Relaxed crystal structures

LiIrGa2 (Fm-3m), relaxed in r2SCAN+rVV10:
{"group": "Fm-3m", "cell": {"a": 6.009}, "sites": [["Ir", "4a", 0, 0, 0], ["Li", "4b", 0.5, 0.5, 0.5], ["Ga", "8c", 0.25, 0.25, 0.25]]}

Mg2IrGa (F-43m), relaxed in r2SCAN+rVV10:
{"group": "F-43m", "cell": {"a": 6.274}, "sites": [["Ir", "4a", 0, 0, 0], ["Mg", "4b", 0.5, 0.5, 0.5], ["Ga", "4c", 0.25, 0.25, 0.25], ["Mg", "4d", 0.75, 0.75, 0.75]]}

Li2IrGa6As7 (C2), relaxed in r2SCAN+rVV10:
{"group": "C2", "cell": {"a": 12.59, "b": 5.813, "c": 9.12, "beta": 101}, "sites": [["Ir", "2a", 0, 0, 0], ["Ga", "4c", 0.2061, 0.4896, 0.1414], ["Ga", "4c", 0.4269, -0.0131, 0.2988], ["Ga", "4c", 0.1376, -0.0224, 0.4199], ["As", "4c", 0.134, 0.2336, 0.918], ["As", "4c", 0.0547, 0.7333, 0.2012], ["As", "4c", 0.2817, 0.2384, 0.3609], ["As", "2b", 0, 0.2219, 0.5], ["Li", "4c", 0.208, -0.027, 0.1335]]}

IrPt4Cu9Ga2 (I4/mmm), relaxed in r2SCAN+rVV10:
{"group": "I4/mmm", "cell": {"a": 7.424, "c": 7.454}, "sites": [["Ir", "2a", 0, 0, 0], ["Cu", "2b", 0, 0, 0.5], ["Ga", "4c", 0, 0.5, 0], ["Pt", "8h", 0.2564, 0.2564, 0], ["Cu", "16n", 0, 0.2488, 0.2476]]}

IrPt4Cu9Ga2 (P4/mmm), relaxed in r2SCAN+rVV10:
{"group": "P4/mmm", "cell": {"a": 7.493, "c": 3.669}, "sites": [["Ir", "1a", 0, 0, 0], ["Cu", "1c", 0.5, 0.5, 0], ["Ga", "2f", 0, 0.5, 0], ["Cu", "4j", 0.245, 0.245, 0], ["Cu", "4m", 0.2409, 0, 0.5], ["Pt", "4o", 0.2371, 0.5, 0.5]]}

IrPt4Cu9Ga2 (Cmmm), relaxed in r2SCAN+rVV10:
{"group": "Cmmm", "cell": {"a": 10.506, "b": 10.672, "c": 3.673}, "sites": [["Ir", "2a", 0, 0, 0], ["Cu", "2b", 0.5, 0, 0], ["Cu", "4e", 0.25, 0.25, 0], ["Ga", "4g", 0.2467, 0, 0], ["Cu", "4i", 0, 0.2464, 0], ["Cu", "8q", 0.1199, 0.1274, 0.5], ["Pt", "8q", 0.3688, 0.1291, 0.5]]}

Ni4IrCu9Ga2 (Cmmm), relaxed in r2SCAN+rVV10:
{"group": "Cmmm", "cell": {"a": 10.095, "b": 10.14, "c": 3.597}, "sites": [["Ir", "2a", 0, 0, 0], ["Cu", "2b", 0.5, 0, 0], ["Cu", "4e", 0.25, 0.25, 0], ["Ga", "4g", 0.256, 0, 0], ["Cu", "4i", 0, 0.2562, 0], ["Cu", "8q", 0.1269, 0.1327, 0.5], ["Ni", "8q", 0.3759, 0.1224, 0.5]]}

IrPt4Cu7Au2Ga2 (P2/m), relaxed in r2SCAN:
{"group": "P2/m", "cell": {"a": 7.792, "b": 3.727, "c": 7.599, "beta": 91.01}, "sites": [["Ir", "1a", 0, 0, 0], ["Cu", "1d", 0.5, 0, 0], ["Cu", "1c", 0, 0, 0.5], ["Cu", "1g", 0.5, 0, 0.5], ["Ga", "2m", 0.2454, 0, 0.255], ["Cu", "2m", 0.2454, 0, 0.7414], ["Au", "2n", 0.2541, 0.5, 0.9904], ["Cu", "2n", 0.9923, 0.5, 0.2527], ["Pt", "2n", 0.497, 0.5, 0.2579], ["Pt", "2n", 0.2353, 0.5, 0.4955]]}

Ni2IrPt2Cu9Ga2 (P2/m), relaxed in r2SCAN+rVV10:
{"group": "P2/m", "cell": {"a": 7.273, "b": 3.669, "c": 7.316, "beta": 90.45}, "sites": [["Ir", "1a", 0, 0, 0], ["Cu", "1d", 0.5, 0, 0], ["Cu", "1c", 0, 0, 0.5], ["Cu", "1g", 0.5, 0, 0.5], ["Ga", "2m", 0.2447, 0, 0.2575], ["Cu", "2m", 0.2461, 0, 0.7433], ["Cu", "2n", 0.2484, 0.5, 0.9921], ["Cu", "2n", 0.9947, 0.5, 0.257], ["Pt", "2n", 0.4963, 0.5, 0.2524], ["Ni", "2n", 0.2402, 0.5, 0.5]]}

IrPd4Cu9Ga2 (Cmmm), relaxed in r2SCAN:
{"group": "Cmmm", "cell": {"a": 10.479, "b": 10.585, "c": 3.718}, "sites": [["Ir", "2a", 0, 0, 0], ["Cu", "2b", 0.5, 0, 0], ["Cu", "4e", 0.25, 0.25, 0], ["Ga", "4g", 0.2477, 0, 0], ["Cu", "4i", 0, 0.2466, 0], ["Cu", "8q", 0.1202, 0.1259, 0.5], ["Pd", "8q", 0.369, 0.1287, 0.5]]}

NiIrPt3Cu9Ga2 (Pm), relaxed in r2SCAN+rVV10:
{"group": "Pm", "cell": {"a": 7.384, "b": 3.663, "c": 7.419, "beta": 90.64}, "sites": [["Ir", "1a", 0, 0, 0], ["Cu", "1a", 0.4998, 0, 0.0037], ["Cu", "1a", 0.015, 0, 0.5001], ["Cu", "1a", 0.4937, 0, 0.504], ["Ga", "1a", 0.2462, 0, 0.2569], ["Ga", "1a", 0.7545, 0, 0.7544], ["Cu", "1a", 0.2475, 0, 0.7479], ["Cu", "1a", 0.7548, 0, 0.25], ["Cu", "1b", 0.2479, 0.5, 0.9966], ["Cu", "1b", 0.7512, 0.5, 0.0116], ["Cu", "1b", 1.0031, 0.5, 0.2527], ["Cu", "1b", 0.0168, 0.5, 0.7493], ["Pt", "1b", 0.4916, 0.5, 0.2507], ["Pt", "1b", 0.4971, 0.5, 0.7576], ["Pt", "1b", 0.766, 0.5, 0.5049], ["Ni", "1b", 0.2452, 0.5, 0.5024]]}

Ni4Ir2Pt4Cu18Ga4C (P2/m), no spin, relaxed in r2SCAN+rVV10:
{"group": "P2/m", "cell": {"a": 7.449, "b": 7.188, "c": 7.481, "beta": 91.92}, "sites": [["C", "1a", 0, 0, 0], ["Ir", "2i", 0, 0.2614, 0], ["Cu", "2j", 0.5, 0.2512, 0], ["Cu", "2k", 0, 0.2524, 0.5], ["Cu", "2l", 0.5, 0.25, 0.5], ["Ga", "4o", 0.2441, 0.2531, 0.2628], ["Cu", "4o", 0.2525, 0.252, 0.7375], ["Cu", "2m", 0.266, 0, 0.9771], ["Cu", "2m", 0.9857, 0, 0.2736], ["Pt", "2m", 0.4877, 0, 0.2535], ["Ni", "2m", 0.2439, 0, 0.4968], ["Cu", "2n", 0.2575, 0.5, 0.9842], ["Cu", "2n", 0.9884, 0.5, 0.2643], ["Pt", "2n", 0.492, 0.5, 0.2525], ["Ni", "2n", 0.2437, 0.5, 0.4984]]}
